Relaxed structures: R-3c Zr3O(11-23) on F-43m InP(110)

2 cells of Zr3O(11-23) on 5 of InP(110), with [1-100] along [1-11]; the film is strained by +4.3% and +1.8% in the plane and −2.4% along its normal. The learned potential PET-MAD placed the film on the substrate, for up to three pairs of terminations. DFT then relaxed up to 6 Å on each side of the interface, with the rest of the substrate held and the rest of the film rigid, and the same atoms of each slab alone.

The interface (55 In, 20 O, 55 P and 60 Zr atoms), relaxed in r2SCAN+rVV10:
190
Lattice="-8.3241 5.886 0 -4.162 -11.772 0 0 0 48" pbc="T T F"
P -6.245 -7.537 7.091
P -10.407 -1.651 7.091
P -6.245 -1.651 7.091
P -2.083 -1.651 7.091
P -6.245 4.235 7.091
In -8.327 -6.304 7.752
In -4.165 -6.304 7.752
In -8.327 -0.418 7.752
In -4.165 -0.418 7.752
In -8.327 5.468 7.752
In -6.24 -8.842 9.311
In -10.403 -2.956 9.311
In -6.24 -2.956 9.311
In -2.079 -2.956 9.311
In -6.24 2.93 9.311
P -4.16 -10.306 9.411
P -8.322 -4.42 9.411
P -4.16 -4.42 9.411
P -8.322 1.466 9.411
P -4.16 1.466 9.411
P -6.242 -7.389 11.445
P -10.404 -1.503 11.445
P -6.242 -1.503 11.445
P -2.08 -1.503 11.445
P -6.242 4.383 11.445
In -8.322 -5.907 11.505
In -4.16 -5.907 11.505
In -8.322 -0.021 11.505
In -4.16 -0.021 11.505
In -8.322 5.865 11.505
P -4.162 -10.3 13.551
In -6.243 -8.829 13.551
P -8.324 -4.414 13.551
P -4.162 -4.415 13.551
In -10.405 -2.943 13.551
In -6.243 -2.943 13.551
In -2.081 -2.943 13.551
P -8.324 1.471 13.551
P -4.162 1.471 13.551
In -6.243 2.943 13.551
P -6.243 -7.357 15.632
In -8.324 -5.886 15.632
In -4.162 -5.886 15.632
P -10.405 -1.472 15.632
P -6.243 -1.472 15.632
P -2.081 -1.472 15.632
In -8.324 0 15.632
In -4.162 0 15.632
In 0 0 15.632
P -6.243 4.414 15.632
P -4.162 -10.3 17.713
In -6.243 -8.829 17.713
P -8.324 -4.414 17.713
P -4.162 -4.415 17.713
In -10.405 -2.943 17.713
In -6.243 -2.943 17.713
In -2.081 -2.943 17.713
P -8.324 1.471 17.713
P -4.162 1.471 17.713
In -6.243 2.943 17.713
P -6.243 -7.357 19.794
In -8.324 -5.886 19.794
In -4.162 -5.886 19.794
P -10.405 -1.472 19.794
P -6.243 -1.472 19.794
P -2.081 -1.472 19.794
In -8.324 0 19.794
In -4.162 0 19.794
In 0 0 19.794
P -6.243 4.414 19.794
P -4.162 -10.3 21.875
In -6.243 -8.829 21.875
P -8.324 -4.414 21.875
P -4.162 -4.415 21.875
In -10.405 -2.943 21.875
In -6.243 -2.943 21.875
In -2.081 -2.943 21.875
P -8.324 1.471 21.875
P -4.162 1.471 21.875
In -6.243 2.943 21.875
In -8.359 -0.207 23.823
P -6.178 -7.312 23.899
P -10.401 -7.238 23.916
P -2.087 -1.492 23.935
In -4.131 -0.022 23.909
In -4.218 -11.703 24.015
In -8.263 -5.858 23.975
In -4.12 -5.796 24.02
P -6.197 -1.526 24.018
P -10.485 -1.585 24.074
P -8.342 1.544 25.606
P -3.967 1.678 25.818
In -6.188 2.901 25.821
In -5.966 -8.602 26.108
P -8.31 -4.401 26.088
In -2.082 -2.861 26.112
In -10.507 -3.084 26.24
In -6.163 -2.956 26.169
P -4.241 -10.56 26.308
P -4.101 -4.493 26.258
In -5.273 -6.42 27.846
In -0.801 -1.029 27.841
In -7.833 0.688 27.833
In -3.881 0.456 27.962
P -6.333 -1.373 28.291
In -8.287 -5.476 28.393
P -6.546 3.144 28.429
P -10.639 -1.823 28.605
P -6.178 -8.598 29.739
P -3.938 -2.836 29.794
Zr -3.306 -5.234 30.029
Zr -6.454 -3.217 30.118
Zr -8.741 -1.018 30.075
Zr -1.475 0.796 30.126
Zr -4.465 2.846 30.095
Zr -11.206 -6.784 30.178
O -11.77 -4.691 30.387
Zr -4.665 -0.47 30.525
O -9.561 1.148 30.458
Zr -6.538 -6.259 30.617
Zr -9.59 -4.171 30.644
Zr -7.423 1.732 30.638
Zr -3.836 -8.281 30.657
Zr -1.667 -2.374 30.781
O -8.162 -2.673 31.467
O -6.129 3.306 31.54
Zr -6.356 -8.789 32.51
Zr -9.041 -6.868 32.501
Zr -4.246 -2.968 32.497
Zr -12.047 -4.936 32.585
Zr -6.934 -1.063 32.564
Zr -9.889 0.898 32.599
O -4.708 -0.636 32.727
O -6.789 -6.511 32.785
Zr -4.548 -6.099 33.014
Zr -7.264 -4.202 32.996
Zr -9.872 -2.206 32.961
Zr -2.505 -0.203 32.991
Zr -5.191 1.668 32.961
Zr -7.809 3.705 32.986
O -5.417 -10.356 33.974
O -3.301 -4.483 33.968
Zr -4.129 -8.711 34.893
Zr -9.741 -4.739 34.939
Zr -2.048 -2.825 34.893
Zr -7.66 1.147 34.939
Zr -7.068 -6.734 34.953
Zr -4.987 -0.848 34.953
O -10.203 -2.441 35.173
O -8.122 3.445 35.173
Zr -2.341 -6.031 35.406
Zr -5.01 -4.045 35.388
Zr -7.957 -2.05 35.441
Zr -0.26 -0.145 35.406
Zr -2.929 1.841 35.388
Zr -5.876 3.836 35.441
O -8.78 -6.293 36.372
O -6.699 -0.407 36.372
Zr -7.519 -4.64 37.279
Zr -5.439 1.246 37.279
Zr -4.798 -6.541 37.354
Zr -10.437 -2.658 37.375
Zr -2.717 -0.655 37.354
Zr -8.356 3.229 37.375
O -5.296 -4.248 37.587
O -3.214 1.638 37.587
Zr -5.135 -9.716 37.843
Zr -7.851 -7.836 37.838
Zr -10.507 -5.868 37.776
Zr -3.054 -3.83 37.843
Zr -5.77 -1.95 37.838
Zr -8.426 0.018 37.776
O -3.852 -8.076 38.779
O -1.771 -2.19 38.779
Zr -2.554 -6.415 39.62
Zr -0.473 -0.529 39.62
Zr -5.592 -4.389 39.803
Zr -8.169 -2.398 39.842
Zr -3.511 1.497 39.803
Zr -6.088 3.488 39.842
Zr -5.647 -7.619 40.045
Zr -3.566 -1.733 40.045
O -10.77 -5.95 40.102
Zr -11.278 -3.778 40.055
O -8.689 -0.064 40.102
Zr -9.197 2.108 40.055
Zr -8.564 -5.482 40.177
Zr -6.483 0.404 40.177
O -7.308 -3.985 40.931
O -5.227 1.901 40.931

The strained slab of R-3c Zr3O(11-23) alone (20 O and 60 Zr atoms), relaxed in r2SCAN+rVV10:
80
Lattice="-8.3241 5.886 0 -4.162 -11.772 0 0 0 24" pbc="T T F"
Zr -3.552 -5.071 6.646
O -11.658 -4.789 6.639
Zr -6.427 -3.155 6.64
Zr -1.471 0.815 6.647
O -9.576 1.097 6.639
Zr -4.346 2.73 6.639
Zr -9.144 -1.108 6.673
Zr -7.063 4.777 6.673
Zr -6.551 -6.23 6.99
Zr -4.474 -0.341 6.99
Zr -9.497 -4.289 7.104
Zr -7.414 1.596 7.104
Zr -3.708 -8.286 7.205
Zr -1.624 -2.402 7.204
O -8.179 -2.673 7.96
O -6.097 3.213 7.96
Zr -6.318 -8.836 8.925
Zr -8.975 -6.907 8.88
Zr -4.238 -2.951 8.925
Zr -6.894 -1.02 8.881
Zr -11.979 -4.953 8.962
Zr -9.898 0.933 8.962
O -6.732 -6.515 9.162
O -4.65 -0.629 9.162
Zr -4.516 -6.123 9.446
Zr -7.228 -4.212 9.408
Zr -9.851 -2.24 9.41
Zr -2.435 -0.236 9.445
Zr -5.146 1.674 9.408
Zr -7.769 3.646 9.41
O -5.343 -10.38 10.405
O -3.262 -4.494 10.405
Zr -4.084 -8.727 11.309
Zr -2.003 -2.841 11.309
Zr -7.023 -6.75 11.369
Zr -9.697 -4.755 11.355
Zr -4.942 -0.864 11.369
Zr -7.616 1.131 11.355
O -10.158 -2.457 11.589
O -8.077 3.429 11.589
Zr -2.296 -6.048 11.822
Zr -4.965 -4.061 11.803
Zr -0.215 -0.161 11.822
Zr -2.884 1.825 11.803
Zr -7.912 -2.066 11.857
Zr -5.831 3.82 11.857
O -8.736 -6.309 12.788
O -6.655 -0.423 12.788
Zr -7.475 -4.656 13.695
Zr -5.394 1.23 13.695
Zr -4.753 -6.557 13.77
Zr -10.392 -2.674 13.791
Zr -2.672 -0.671 13.77
Zr -8.311 3.212 13.791
O -5.251 -4.264 14.003
O -3.17 1.621 14.003
Zr -10.463 -5.884 14.192
Zr -8.382 0.002 14.192
Zr -5.09 -9.732 14.258
Zr -7.807 -7.852 14.254
Zr -3.009 -3.846 14.258
Zr -5.726 -1.966 14.254
O -3.807 -8.092 15.195
O -1.726 -2.206 15.195
Zr -2.509 -6.431 16.035
Zr -0.428 -0.545 16.035
Zr -5.548 -4.405 16.219
Zr -3.467 1.481 16.219
Zr -8.124 -2.414 16.258
Zr -6.043 3.472 16.258
Zr -5.602 -7.635 16.461
O -10.726 -5.966 16.518
Zr -11.233 -3.794 16.471
Zr -3.521 -1.749 16.461
O -8.645 -0.08 16.518
Zr -9.152 2.092 16.471
Zr -8.519 -5.498 16.593
Zr -6.438 0.388 16.593
O -7.263 -4.002 17.347
O -5.182 1.884 17.347

The interface (55 In, 20 O, 55 P and 60 Zr atoms), relaxed in r2SCAN+rVV10:
190
Lattice="-8.3241 5.886 0 -4.162 -11.772 0 0 0 46.08" pbc="T T F"
P -6.245 -7.537 6.502
P -10.407 -1.651 6.502
P -6.245 -1.651 6.502
P -2.083 -1.651 6.502
P -6.245 4.235 6.502
In -8.327 -6.304 7.163
In -4.165 -6.304 7.163
In -8.327 -0.418 7.163
In -4.165 -0.418 7.163
In -8.327 5.468 7.163
In -6.24 -8.842 8.723
In -10.403 -2.956 8.723
In -6.24 -2.956 8.723
In -2.079 -2.956 8.723
In -6.24 2.93 8.723
P -4.16 -10.306 8.823
P -8.322 -4.42 8.823
P -4.16 -4.42 8.823
P -8.322 1.466 8.823
P -4.16 1.466 8.823
P -6.242 -7.389 10.856
In -8.322 -5.907 10.916
In -4.16 -5.907 10.916
P -10.404 -1.503 10.856
P -6.242 -1.503 10.856
P -2.08 -1.503 10.856
In -8.322 -0.021 10.916
In -4.16 -0.021 10.916
P -6.242 4.383 10.856
In -8.322 5.865 10.916
P -4.162 -10.3 12.963
In -6.243 -8.829 12.963
P -8.324 -4.414 12.963
P -4.162 -4.415 12.963
In -10.405 -2.943 12.963
In -6.243 -2.943 12.963
In -2.081 -2.943 12.963
P -8.324 1.471 12.963
P -4.162 1.471 12.963
In -6.243 2.943 12.963
P -6.243 -7.357 15.044
In -8.324 -5.886 15.044
In -4.162 -5.886 15.044
P -10.405 -1.472 15.044
P -6.243 -1.472 15.044
P -2.081 -1.472 15.044
In -8.324 0 15.044
In -4.162 0 15.044
In 0 0 15.044
P -6.243 4.414 15.044
P -4.162 -10.3 17.125
In -6.243 -8.829 17.125
P -8.324 -4.414 17.125
P -4.162 -4.415 17.125
In -10.405 -2.943 17.125
In -6.243 -2.943 17.125
In -2.081 -2.943 17.125
P -8.324 1.471 17.125
P -4.162 1.471 17.125
In -6.243 2.943 17.125
P -6.243 -7.357 19.206
In -8.324 -5.886 19.206
In -4.162 -5.886 19.206
P -10.405 -1.472 19.206
P -6.243 -1.472 19.206
P -2.081 -1.472 19.206
In -8.324 0 19.206
In -4.162 0 19.206
In 0 0 19.206
P -6.243 4.414 19.206
P -4.162 -10.3 21.287
In -6.243 -8.829 21.287
P -8.324 -4.414 21.287
P -4.162 -4.415 21.287
In -10.405 -2.943 21.287
In -6.243 -2.943 21.287
In -2.081 -2.943 21.287
P -8.324 1.471 21.287
P -4.162 1.471 21.287
In -6.243 2.943 21.287
In -4.184 -5.95 23.29
In -8.363 -0.056 23.283
In -4.12 -0.033 23.327
In -4.168 -11.75 23.402
P -10.404 -7.355 23.381
P -6.268 -7.359 23.366
In -8.329 -5.864 23.359
P -10.427 -1.528 23.426
P -6.246 -1.462 23.402
P -2.063 -1.52 23.451
P -4.301 -4.511 25.335
P -8.396 1.539 25.269
P -4.01 1.526 25.332
P -8.296 -4.381 25.427
In -6.18 2.816 25.385
P -4.139 -10.288 25.509
In -6.132 -8.704 25.521
In -2.277 -3.014 25.581
In -10.396 -2.928 25.614
In -6.194 -2.828 25.601
In -8.334 -0.234 26.974
In -3.374 0.14 27.319
In -8.449 -5.997 27.383
In -0.292 -0.249 27.378
P -6.462 4.177 27.477
P -6.017 -1.141 27.726
In -4.601 -5.088 27.792
P -6.136 -7.619 27.914
P -10.19 -1.709 27.961
P -2.785 -3.14 28.161
O -10.785 -5.113 29.037
O -8.587 0.841 28.978
Zr -7.419 2.457 29.421
Zr -9.443 -3.659 29.504
Zr -4.009 -7.546 29.642
Zr -2.085 -1.222 29.595
Zr -6.758 -5.514 29.7
Zr -5.108 -2.829 29.832
Zr -4.925 0.45 29.762
O -5.205 2.626 29.835
O -7.317 -3.276 29.866
Zr -7.79 -0.963 29.926
Zr -9.834 -6.809 30.041
Zr -2.153 -4.919 29.957
Zr -7.175 -8.768 30.127
Zr -4.106 -10.668 30.165
O -3.891 -1.177 30.922
O -5.884 -7.115 31.013
Zr -4.604 -5.426 31.944
Zr -7.594 -3.467 32.027
Zr -10.24 -1.424 32.005
Zr -2.572 0.489 32.009
Zr -5.569 2.456 32.045
Zr -8.197 4.452 31.982
O -2.376 -5.022 32.201
O -4.485 -10.898 32.292
Zr -7.618 -6.647 32.447
Zr -2.9 -2.726 32.395
Zr -5.559 -0.806 32.441
Zr -4.961 -8.611 32.492
Zr -8.516 1.254 32.513
Zr -10.571 -4.629 32.58
O -9.3 -2.995 33.444
O -7.253 2.882 33.446
Zr -4.766 -11.158 34.432
Zr -7.44 -9.163 34.418
Zr -10.152 -7.249 34.372
Zr -2.686 -5.272 34.432
Zr -5.359 -3.277 34.418
Zr -8.071 -1.363 34.372
O -7.902 -6.865 34.651
O -5.821 -0.979 34.651
Zr -5.656 -6.474 34.919
Zr -8.364 -4.57 34.884
Zr -11.033 -2.583 34.866
Zr -3.575 -0.588 34.919
Zr -6.283 1.316 34.884
Zr -8.952 3.303 34.866
O -4.391 -4.824 35.828
O -2.31 1.062 35.828
Zr -5.207 -9.066 36.786
Zr -8.176 -7.079 36.837
Zr -10.828 -5.099 36.839
Zr -3.126 -3.18 36.786
Zr -6.095 -1.193 36.837
Zr -8.747 0.787 36.839
O -11.328 -2.798 37.076
O -9.247 3.088 37.076
Zr -3.433 -6.37 37.295
Zr -6.08 -4.394 37.264
Zr -9.075 -2.39 37.339
Zr -1.352 -0.484 37.295
Zr -3.999 1.492 37.264
Zr -6.994 3.496 37.339
O -9.878 -6.651 38.274
O -7.797 -0.765 38.274
Zr -5.961 -6.878 39.107
Zr -8.574 -4.97 39.103
Zr -3.88 -0.992 39.107
Zr -6.493 0.916 39.103
Zr -3.16 -8.927 39.274
Zr -1.079 -3.041 39.274
Zr -8.9 -8.226 39.547
Zr -6.819 -2.34 39.547
Zr -6.17 -10.115 39.578
Zr -11.637 -6.165 39.581
O -6.369 -4.503 39.567
Zr -4.089 -4.229 39.578
Zr -9.556 -0.279 39.581
O -4.288 1.383 39.567

The strained slab of R-3c Zr3O(11-23) alone (20 O and 60 Zr atoms), relaxed in r2SCAN+rVV10:
80
Lattice="-8.3241 5.886 0 -4.162 -11.772 0 0 0 24" pbc="T T F"
O -10.726 -5.178 6.689
O -8.645 0.708 6.689
Zr -9.434 -3.721 7.367
O -7.213 -3.212 7.448
Zr -7.353 2.165 7.367
O -5.132 2.674 7.448
Zr -6.774 -5.456 7.494
Zr -4.693 0.43 7.494
Zr -4.088 -7.488 7.55
Zr -2.007 -1.602 7.55
Zr -4.106 -10.677 7.792
Zr -9.831 -6.776 7.751
Zr -2.025 -4.791 7.792
Zr -7.75 -0.89 7.75
Zr -7.181 -8.59 7.896
Zr -5.1 -2.704 7.897
O -5.879 -7.015 8.814
O -3.798 -1.129 8.814
Zr -4.593 -5.361 9.731
Zr -10.239 -1.373 9.706
Zr -2.512 0.525 9.731
Zr -8.158 4.513 9.706
Zr -7.536 -3.383 9.793
Zr -5.455 2.503 9.793
O -4.447 -10.84 9.99
O -2.366 -4.954 9.99
Zr -7.596 -6.569 10.221
Zr -5.515 -0.683 10.221
Zr -4.946 -8.559 10.253
Zr -10.536 -4.546 10.29
Zr -2.865 -2.673 10.253
Zr -8.455 1.34 10.29
O -9.264 -2.93 11.217
O -7.183 2.956 11.217
Zr -10.117 -7.168 12.137
Zr -8.036 -1.282 12.137
Zr -4.731 -11.077 12.197
Zr -7.405 -9.082 12.182
Zr -2.65 -5.191 12.197
Zr -5.324 -3.196 12.182
O -7.867 -6.784 12.416
O -5.786 -0.898 12.416
Zr -8.329 -4.489 12.649
Zr -10.998 -2.502 12.631
Zr -6.247 1.397 12.649
Zr -8.917 3.384 12.631
Zr -5.62 -6.393 12.684
Zr -3.539 -0.508 12.684
O -4.356 -4.743 13.592
O -2.275 1.143 13.592
Zr -5.172 -8.985 14.55
Zr -8.141 -6.998 14.602
Zr -10.793 -5.018 14.603
Zr -3.091 -3.099 14.55
Zr -6.06 -1.112 14.602
Zr -8.712 0.868 14.603
O -11.293 -2.717 14.84
O -9.212 3.169 14.84
Zr -6.045 -4.313 15.029
Zr -3.963 1.573 15.029
Zr -3.398 -6.289 15.06
Zr -9.04 -2.309 15.103
Zr -1.317 -0.403 15.06
Zr -6.959 3.577 15.103
O -9.843 -6.571 16.038
O -7.762 -0.684 16.038
Zr -5.925 -6.798 16.871
Zr -8.539 -4.889 16.868
Zr -3.844 -0.911 16.871
Zr -6.458 0.997 16.868
Zr -11.449 -2.96 17.038
Zr -9.368 2.926 17.038
Zr -6.135 -10.034 17.343
Zr -8.865 -8.145 17.312
Zr -11.602 -6.084 17.346
O -6.334 -4.422 17.332
Zr -4.054 -4.148 17.343
Zr -6.784 -2.259 17.312
Zr -9.521 -0.198 17.346
O -4.253 1.464 17.332
